Relaxed structures: amorphous Zn67W20In7Sn6 oxide

A learned potential made each cell by melting and quenching, and DFT then relaxed it at 0 K.

A cell of the glass, with its volume free (In2O60Sn3W8Zn27), relaxed in r2SCAN+rVV10:
100
Lattice="10.9015 0 0 0 10.9015 0 0 0 10.9015" pbc="T T T"
Zn 10.502 10.324 0.445
O 6.708 8.242 0.71
Zn 7.566 9.895 0.685
O 6.609 0.701 0.834
O 1.336 10.887 1
O 8.076 3.237 1.138
Zn 4.735 8.274 1.201
O 1.84 3.67 1.265
Zn 1.401 1.796 1.599
O 6.924 5.632 1.573
Zn 8.59 1.486 1.702
Sn 4.814 0.893 1.781
Zn 10.852 4.24 1.825
O 3.856 9.976 1.76
O 9.073 10.537 1.768
O 5.403 3.298 1.948
O 10.445 2.258 2.261
Zn 3.461 3.793 2.308
W 7.047 4.032 2.368
Zn 7.247 7.587 2.543
O 3.212 1.797 2.605
O 0.917 8.325 2.582
Zn 2.069 9.929 2.613
O 9.182 7.348 2.66
O 5.242 7.583 2.96
O 0.234 5.576 3.166
O 7.231 1.997 3.313
O 8.761 4.019 3.548
W 10.719 7.379 3.587
Zn 8.798 10.187 3.638
O 5.412 0.224 3.655
O 3.37 5.009 3.739
Zn 4.907 5.98 3.867
O 7.316 9.005 4.001
O 6.537 4.905 4.103
Sn 10.161 2.552 4.24
Zn 5.332 9.17 4.171
O 1.694 10.826 4.226
O 1.192 3.051 4.391
Zn 1.658 5.016 4.519
In 2.69 1.665 4.642
O 9.536 0.739 4.694
O 10.04 8.877 4.703
W 6.177 1.61 4.793
O 4.72 2.6 4.822
O 1.095 7.067 5.092
Zn 0.14 10.479 5.302
Sn 8.148 4.686 5.429
O 9.226 6.446 5.385
Zn 8.262 8.187 5.496
O 4.274 8.745 5.692
O 7.325 2.7 5.849
O 9.845 3.623 5.938
Zn 2.576 7.96 6.014
O 5.953 0.462 6.203
O 1.479 4.879 6.521
Zn 10.822 6.271 6.603
O 3.07 1.381 6.678
O 1.46 9.507 6.713
O 0.586 1.164 6.85
O 7.157 5.251 7.024
O 7.05 8.721 6.958
Zn 5.147 9.702 7.111
O 8.699 0.026 7.325
O 4.31 3.967 7.269
Zn 4.71 1.883 7.38
Zn 0.161 3.033 7.368
Zn 7.936 1.861 7.503
O 3.186 6.658 7.474
W 1.905 0.087 7.603
W 2.836 4.854 7.81
Zn 7.047 6.983 7.775
O 0.333 7.486 8.062
O 9.937 5.301 8.33
O 3.623 10.433 8.265
Zn 6.037 4.373 8.386
O 6.199 2.267 8.456
W 8.038 9.777 8.509
O 9.319 2.717 8.57
O 1.608 3.557 8.598
O 8.692 8.05 8.743
O 6.325 10.209 8.953
O 5.859 6.364 9.169
O 1.252 0.039 9.269
Zn 4.057 7.049 9.311
W 9.162 4.237 9.604
O 3.288 5.15 9.581
W 10.497 7.125 9.669
O 7.391 4.263 9.821
Zn 5.878 1.103 9.935
O 8.789 10.469 10.018
Zn 1.626 4.313 10.419
O 0.851 6.136 10.432
O 9.026 6.145 10.486
In 2.937 10.279 10.521
O 3.587 8.32 10.56
O 10.679 8.591 10.625
Zn 7.095 6.542 10.665
O 4.108 1.118 10.771
O 10.39 3.845 10.862

A cell of the glass, with its volume free (In4O61Sn2W8Zn27), relaxed in r2SCAN+rVV10:
102
Lattice="11.0829 0 0 0 11.0829 0 0 0 11.0829" pbc="T T T"
W 6.123 0.159 0.035
O 4.417 1.005 0.031
O 6.898 7.29 0.003
Zn 2.9 5.153 0.297
O 10.875 8.312 0.329
O 1.763 2.596 0.434
O 5.133 9.642 0.38
W 7.509 5.686 0.54
W 0.462 9.971 0.453
O 9.26 5.787 0.61
O 4.329 3.866 0.791
O 3.705 6.915 0.795
O 8.451 2.717 0.997
Zn 3.488 10.088 1.225
Zn 10.827 6.722 1.338
O 6.88 0.53 1.528
Zn 3.334 2.213 1.529
O 1.467 5.863 1.635
O 2.034 8.793 1.961
O 0.244 10.761 2.025
O 6.815 5.368 2.152
O 3.211 0.418 2.459
Zn 5.173 4.324 2.542
W 2.959 7.26 2.551
W 8.685 2.65 2.76
Zn 0.564 4.908 3.124
O 3.564 5.544 3.146
O 4.408 8.128 3.134
O 9.703 4.062 3.175
O 9.574 1.237 3.339
O 10.48 6.612 3.31
O 3.987 2.913 3.362
Zn 1.716 10.718 3.38
O 7.088 2.859 3.56
O 5.856 10.803 4.111
In 4.411 1.094 4.176
O 1.987 7.29 4.204
O 1.448 3.779 4.328
Zn 0.106 8.057 4.398
Zn 9.357 5.787 4.599
Zn 5.211 9.126 4.587
O 5.331 4.742 4.718
Zn 10.321 0.123 4.764
Sn 3.314 4.333 4.788
O 0.662 9.863 4.76
Zn 6.303 6.349 4.916
O 6.859 8.109 4.882
O 2.532 0.686 5.08
Zn 7.044 0.425 5.484
O 8.717 10.57 5.466
Zn 1.522 2.285 5.596
In 6.751 3.541 5.702
O 7.873 5.379 5.704
O 9.767 7.674 5.788
O 5.676 1.767 5.946
O 8.467 2.288 5.876
O 10.319 4.306 5.92
Zn 3.065 7.262 5.912
O 3.737 9.017 6.022
O 10.985 1.419 6.219
Sn 8.165 8.838 6.179
O 3.186 3.071 6.383
O 2.507 5.553 6.511
In 2.113 10.309 6.485
O 5.018 6.733 6.559
W 9.881 2.842 6.898
O 6.678 10.123 7.062
Zn 0.736 5.248 7.228
Zn 4.38 1.731 7.347
Zn 8.902 5.7 7.495
O 5.96 4.376 7.569
Zn 10.658 8.164 7.748
Zn 4.909 9.517 7.651
O 0.666 9.715 7.8
O 3.66 11.015 7.911
O 0.416 3.378 7.979
O 8.784 3.781 8.132
Zn 3.213 4.259 8.088
W 5.649 6.074 8.098
O 10.595 6.334 8.119
O 8.849 8.999 8.124
Zn 8.025 10.915 8.305
O 9.298 1.297 8.385
O 7.413 6.569 8.412
Zn 10.895 0.151 8.577
O 5.393 8.074 8.89
O 3.884 2.636 8.987
O 1.3 1.343 9.16
O 4.361 5.649 9.279
Zn 7.425 8.378 9.39
Zn 3.104 0.671 9.641
O 1.926 4.608 9.694
In 8.465 2.693 9.931
W 1.009 3.001 9.925
O 6.626 1.693 9.995
O 7.278 10.251 10.04
Zn 5.184 3.117 10.311
O 10.43 3.269 10.449
O 7.004 4.424 10.432
O 10.44 10.863 10.484
Zn 4.871 7.851 10.734
O 2.126 10.282 10.807

A cell of the glass, with its volume free (In2O60Sn3W8Zn27), relaxed in r2SCAN+rVV10:
100
Lattice="10.9703 0 0 0 10.9703 0 0 0 10.9703" pbc="T T T"
W 10.535 8.722 0.091
O 4.581 0.13 0.248
O 5.695 8.175 0.331
Zn 2.013 4.962 0.514
O 1.497 1.411 0.585
Zn 6.586 4.378 0.589
O 1.189 8.355 0.734
W 7.911 1.637 0.843
O 3.33 3.435 0.785
O 3.491 6.3 1.116
Zn 9.359 5.09 1.221
O 7.783 6.389 1.2
O 0.296 5.219 1.332
W 4.535 7.61 1.608
O 9.668 8.929 1.631
O 8.185 3.555 1.657
O 9.163 0.907 1.993
Zn 5.025 0.247 2.1
O 3.54 9.001 2.058
Zn 1.744 0.779 2.248
O 6.634 1.524 2.248
O 5.531 4.152 2.287
Zn 8.185 7.783 2.431
W 3.869 3.456 2.487
Zn 1.66 8.811 2.582
O 3.525 1.61 2.702
O 2.692 4.68 3.064
O 5.442 7.209 3.101
O 7.214 9.297 3.071
Zn 0.682 5.331 3.151
Zn 7.134 3.29 3.286
Zn 8.546 10.655 3.344
O 1.317 10.467 3.45
O 0.877 7.36 3.611
O 9.258 6.823 3.821
O 4.944 10.585 3.934
O 4.199 3.153 4.536
Sn 5.824 8.857 4.467
O 9.688 9.421 4.559
Zn 4.272 1.204 4.837
O 0.712 4.539 4.819
Zn 7.775 6.013 4.807
W 10.573 7.867 4.841
O 7.173 4.267 4.881
Zn 2.617 4.232 5.167
O 3.989 8.091 5.191
O 8.087 0.396 5.298
Zn 1.722 10.603 5.261
O 6.907 7.528 5.524
Zn 5.521 3.964 5.818
O 0.902 8.811 5.837
O 5.904 1.817 6.027
O 3.973 5.4 6.168
Zn 9.693 10.71 6.211
O 3.068 0.639 6.288
O 10.149 6.817 6.284
O 6.107 9.788 6.393
O 0.452 0.463 6.626
Zn 0.432 5.092 6.551
W 6.849 0.486 6.702
W 3.582 7.245 6.735
O 2.033 3.529 6.962
O 1.916 6.512 7.121
Zn 6.73 8.01 7.404
O 2.986 8.835 7.633
Sn 1.784 1.694 7.676
O 9.645 9.423 7.696
O 5.504 3.756 7.831
Zn 3.855 10.545 7.843
O 8.425 3.538 7.921
O 4.959 7.128 7.859
In 0.898 9.543 7.915
O 8.082 0.803 7.967
Zn 9.598 7.445 8.113
O 5.546 0.352 8.341
In 3.551 4.318 8.262
O 7.846 6.591 8.294
Zn 6.904 4.903 8.369
O 10.773 5.009 8.362
O 0.175 2.364 8.842
O 2.06 0.067 8.884
O 3.43 2.289 8.971
Zn 1.269 6.393 9.023
Zn 5.477 2.173 9.146
W 9.715 3.655 9.098
O 0.378 7.993 9.203
O 7.026 8.927 9.223
Zn 8.56 10.255 9.168
O 2.541 5.281 9.702
O 6.133 5.502 10.105
Zn 5.861 10.213 10.165
O 9.028 4.795 10.274
Sn 7.261 7.13 10.297
O 9.266 7.598 10.336
O 10.365 10.348 10.26
Zn 3.093 1.138 10.549
Zn 10.967 1.227 10.524
O 9.312 2.267 10.537
O 6.58 2.562 10.674
O 7.615 0.104 10.85

A cell of the glass, with its volume free (In4O61Sn2W8Zn27), relaxed in r2SCAN+rVV10:
102
Lattice="10.8492 0 0 0 10.8492 0 0 0 10.8492" pbc="T T T"
Zn 4.024 0.874 0.101
Zn 2.586 3.174 0.275
O 4.386 7.706 0.434
O 3.112 10.129 0.436
W 4.445 5.847 0.557
Zn 8.193 6.334 0.646
Zn 5.827 2.899 0.655
Zn 1.272 9.665 0.864
O 1.068 2.583 1.207
Zn 8.601 3.405 1.218
O 10.067 7.423 1.224
O 5.755 4.883 1.314
O 7.096 7.904 1.292
Zn 6.916 0.403 1.43
O 4.036 2.434 1.371
Zn 4.193 9.126 1.719
Zn 8.866 8.903 1.85
O 3.366 5.854 1.99
O 7.034 2.53 2.164
O 8.482 5.135 2.169
O 5.289 10.54 2.433
O 8.399 10.656 2.355
O 1.056 9.466 2.747
O 9.647 2.609 2.762
W 0.594 2.767 2.916
O 0.503 4.692 3.024
In 9.983 6.254 3.14
Zn 6.858 7.342 3.143
Zn 3.899 2.099 3.209
Zn 6.883 4.245 3.167
Zn 2.318 5.346 3.498
O 0.852 1.135 3.636
Zn 8.387 1.335 3.625
O 8.84 7.913 3.628
O 3.563 8.786 3.588
O 2.352 3.248 3.813
O 1.124 7.071 3.929
O 6.383 5.802 4.114
W 1.817 8.711 4.16
O 6.354 8.899 4.269
W 5.225 10.366 4.329
O 3.643 0.544 4.377
O 5.03 3.088 4.614
O 6.396 0.821 4.733
Zn 8.371 9.307 4.802
O 7.755 3.041 4.939
O 9.129 0.26 5.171
O 3.266 5.364 5.209
O 9.345 5.555 5.198
O 10.665 2.981 5.266
O 1.011 9.664 5.528
In 0.235 0.835 5.635
In 3.058 3.276 5.824
Zn 6.975 5.929 5.839
W 6.294 2.639 5.918
O 2.717 7.841 5.869
O 4.74 9.857 6.104
W 10.081 4.345 6.281
O 1.915 1.658 6.574
O 5.266 6.99 6.633
Zn 3.49 0.34 6.713
W 3.565 6.494 6.655
O 7.82 9.085 6.733
O 4.544 2.054 6.911
O 6.244 4.173 6.931
Zn 8.453 0.077 7.039
O 0.702 5.036 6.969
O 7.045 1.478 7.201
Zn 5.957 8.869 7.247
O 7.809 6.18 7.508
O 3.329 4.6 7.562
Zn 0.851 9.336 7.585
O 9.097 3.747 7.681
O 10.488 0.227 7.788
Zn 8.736 7.845 7.876
O 10.659 7.889 8.131
O 2.453 10.243 8.19
O 2.986 6.99 8.36
Zn 1.74 1.298 8.511
Zn 4.325 3.194 8.578
Sn 7.042 4.921 8.843
Zn 1.947 5.343 8.822
O 8.28 0.081 9.098
Zn 6.651 1.292 9.075
O 5.401 9.097 9.058
O 0.179 2.269 9.253
O 6.053 3.267 9.496
Zn 10.067 3.98 9.492
In 3.354 8.826 9.528
O 3.128 2.055 9.602
W 9.855 0.831 9.677
O 5.777 6.147 9.837
O 8.562 7.604 9.844
O 0.392 5.434 9.884
Sn 10.619 7.348 10.103
O 8.416 4.675 10.3
Zn 6.514 8.107 10.262
O 3.342 4.823 10.351
O 1.518 8.194 10.469
O 5.942 0.883 10.749
O 10.664 10.505 10.726
O 8.984 1.961 10.773

A cell of the glass, with its volume free (In2O58Sn2W8Zn27), relaxed in r2SCAN+rVV10:
97
Lattice="11.0473 0 0 0 11.0473 0 0 0 11.0473" pbc="T T T"
O 9.859 0.819 0.065
Zn 10.291 2.88 0.108
O 5.565 3.354 0.076
O 0.27 9.387 0.069
W 0.582 7.309 0.341
O 0.965 5.565 0.421
Zn 7.342 3.732 0.767
Zn 5.576 9.616 0.758
Zn 3.36 0.477 1.327
O 7.179 10.624 1.297
O 0.436 3.134 1.509
Sn 2.243 4.208 1.53
Zn 3.438 7.773 1.609
O 3.578 5.737 1.841
O 8.052 2.065 1.986
O 0.106 7.601 2.001
O 5.314 8.12 2.027
O 3.065 2.388 2.119
O 7.01 4.936 2.198
O 1.648 10.767 2.342
Zn 1.159 1.535 2.4
Zn 5.482 6.003 2.442
O 9.739 10.637 2.424
Zn 0.31 9.444 2.715
W 8.198 0.357 2.757
O 4.405 0.043 3.006
O 1.431 4.885 3.259
O 2.586 8.264 3.309
Zn 7.693 3.6 3.423
Zn 5.433 9.469 3.448
Zn 10.871 3.98 3.508
Zn 4.444 1.907 3.641
O 0.131 2.02 3.919
Zn 2.787 10.137 3.86
O 7.188 10.307 3.863
In 2.685 6.323 4.01
O 6.245 2.675 4.308
O 8.717 1.17 4.403
O 4.703 5.922 4.359
O 10.692 8.755 4.382
O 9.261 3.946 4.476
O 3.743 2.948 5.144
Zn 5.247 4.184 5.154
O 5.432 8.825 5.278
W 10.345 1.602 5.507
Zn 5.814 7.032 5.574
O 2.911 10.766 5.625
Zn 7.049 1.8 5.833
O 0.052 0.063 5.873
Zn 8.762 5.121 5.865
O 1.917 6.019 5.941
Zn 7.11 9.875 5.859
O 6.735 5.44 6.004
W 10.249 8.47 6.061
Zn 3.079 1.643 6.219
O 9.676 6.79 6.175
O 0.194 2.836 6.446
O 8.828 9.461 6.534
O 5.989 0.228 6.645
Zn 4.426 9.943 6.569
O 8.888 1.608 6.779
O 0.651 8.609 7.104
Zn 1.6 10.366 7.154
O 6.774 2.91 7.588
O 6.362 8.274 7.581
W 1.997 5.659 7.685
O 2.237 1.121 7.821
O 8.85 4.52 7.756
Zn 6.735 4.856 7.843
O 2.624 3.997 7.997
Zn 1.114 2.581 8.188
O 3.39 9.74 8.205
Zn 6.103 1.161 8.299
O 3.103 6.79 8.446
Sn 8.686 2.624 8.507
O 0.407 5.73 8.469
O 11.032 10.735 8.668
O 5.094 4.951 8.898
O 4.464 1.944 9.031
O 10.605 2.625 9.236
W 6.835 8.004 9.246
Zn 3.318 0.31 9.338
O 7.561 6.352 9.297
In 9.565 5.514 9.398
O 7.586 1.275 9.495
Zn 3.466 8.414 9.525
W 4.42 3.578 9.809
O 7.924 9.281 9.812
O 5.339 8.084 10.24
O 10.132 7.216 10.368
W 0.222 10.999 10.367
O 8.718 3.877 10.479
O 1.765 0.829 10.646
O 2.856 3.87 10.645
Zn 8.086 11.034 10.72
O 4.193 10.586 10.946
O 2.342 7.894 11.038

A cell of the glass, with its volume free (In2O59Sn3W8Zn26), relaxed in r2SCAN+rVV10:
98
Lattice="11.0726 0 0 0 11.0726 0 0 0 11.0726" pbc="T T T"
W 0.352 5.017 0.002
O 9.259 1.772 0.185
Zn 6.851 7.829 0.223
O 5.72 9.402 0.248
O 9.565 9.603 0.335
Sn 2.583 0.848 0.535
O 6.746 3.068 0.706
O 10.644 6.605 0.763
O 9.486 4.462 1.005
O 5.348 6.829 1.041
Zn 4.952 2.599 1.153
W 8.442 2.945 1.225
Sn 4.17 8.555 1.221
O 0.95 3.94 1.275
O 0.762 0.942 1.352
O 4.081 4.434 1.351
O 8.261 7.811 1.726
O 3.144 10.295 1.665
O 3.321 1.946 2.139
O 2.609 7.672 2.132
Sn 9.191 6.111 2.228
W 9.232 9.491 2.194
O 9.576 0.133 2.337
Zn 2.519 3.73 2.325
In 5.569 5.367 2.507
O 6.238 0.601 2.636
O 7.602 5.01 2.633
O 8.536 2.416 2.897
O 10.694 8.765 2.91
O 5.211 9.044 3.04
Zn 1.72 9.185 3.009
Zn 11.065 1.082 3.252
Zn 3.142 0.507 3.378
O 7.872 9.634 3.508
O 5.572 3.598 3.736
Zn 2.694 6.53 3.696
W 6.002 10.436 3.823
O 0.348 2.969 3.903
O 1.448 10.892 3.945
O 2.522 4.642 4.019
O 9.939 6.231 4.034
O 4.694 6.508 4.094
Zn 7.397 3.576 4.171
O 4.511 0.14 4.714
Zn 10.97 7.649 4.745
O 1.796 7.929 4.737
Zn 4.17 3.903 4.912
O 10.041 0.583 5.061
Zn 8.795 10.195 5.341
O 2.84 2.524 5.431
W 1.206 3.474 5.385
O 7.011 6.333 5.408
O 6.853 10.459 5.545
O 8.599 3.763 5.558
Zn 9.035 5.565 5.717
Zn 0.553 10.709 5.73
W 5.358 6.712 5.849
Zn 9.475 2.176 5.949
O 4.748 8.486 5.861
O 10.373 9.111 5.921
O 0.888 5.167 5.991
Zn 3.461 0.859 6.208
Zn 2.74 8.687 6.224
O 4.302 5.289 6.383
O 0.315 2.481 6.557
O 2.217 10.503 6.756
Zn 5.891 9.712 7.042
O 8.123 1.338 7.205
Zn 2.375 5.72 7.179
O 9.222 6.697 7.184
Zn 10.383 8.139 7.56
O 5.86 7.126 7.733
O 2.711 7.474 7.795
O 2.386 3.918 7.917
O 7.81 9.594 7.872
O 3.818 1.526 8.029
Zn 7.712 6.965 8.239
W 8.293 0.152 8.494
O 4.674 9.943 8.518
Zn 2.811 10.702 8.604
Zn 4.471 7.973 8.79
O 10.036 0.108 8.925
W 3.317 2.959 9.084
O 0.071 8.248 9.246
Zn 1.792 7.679 9.615
O 4.467 4.183 9.682
O 10.663 4.256 9.729
O 7.177 0.564 9.795
O 8.05 7.133 10.062
O 1.737 10.784 10.144
Zn 5.415 10.901 10.187
O 2.076 2.545 10.308
O 1.872 5.728 10.361
O 3.528 7.752 10.455
Zn 9.749 7.835 10.452
O 4.347 1.364 10.705
In 10.77 0.223 10.848
Zn 3.878 5.72 10.969
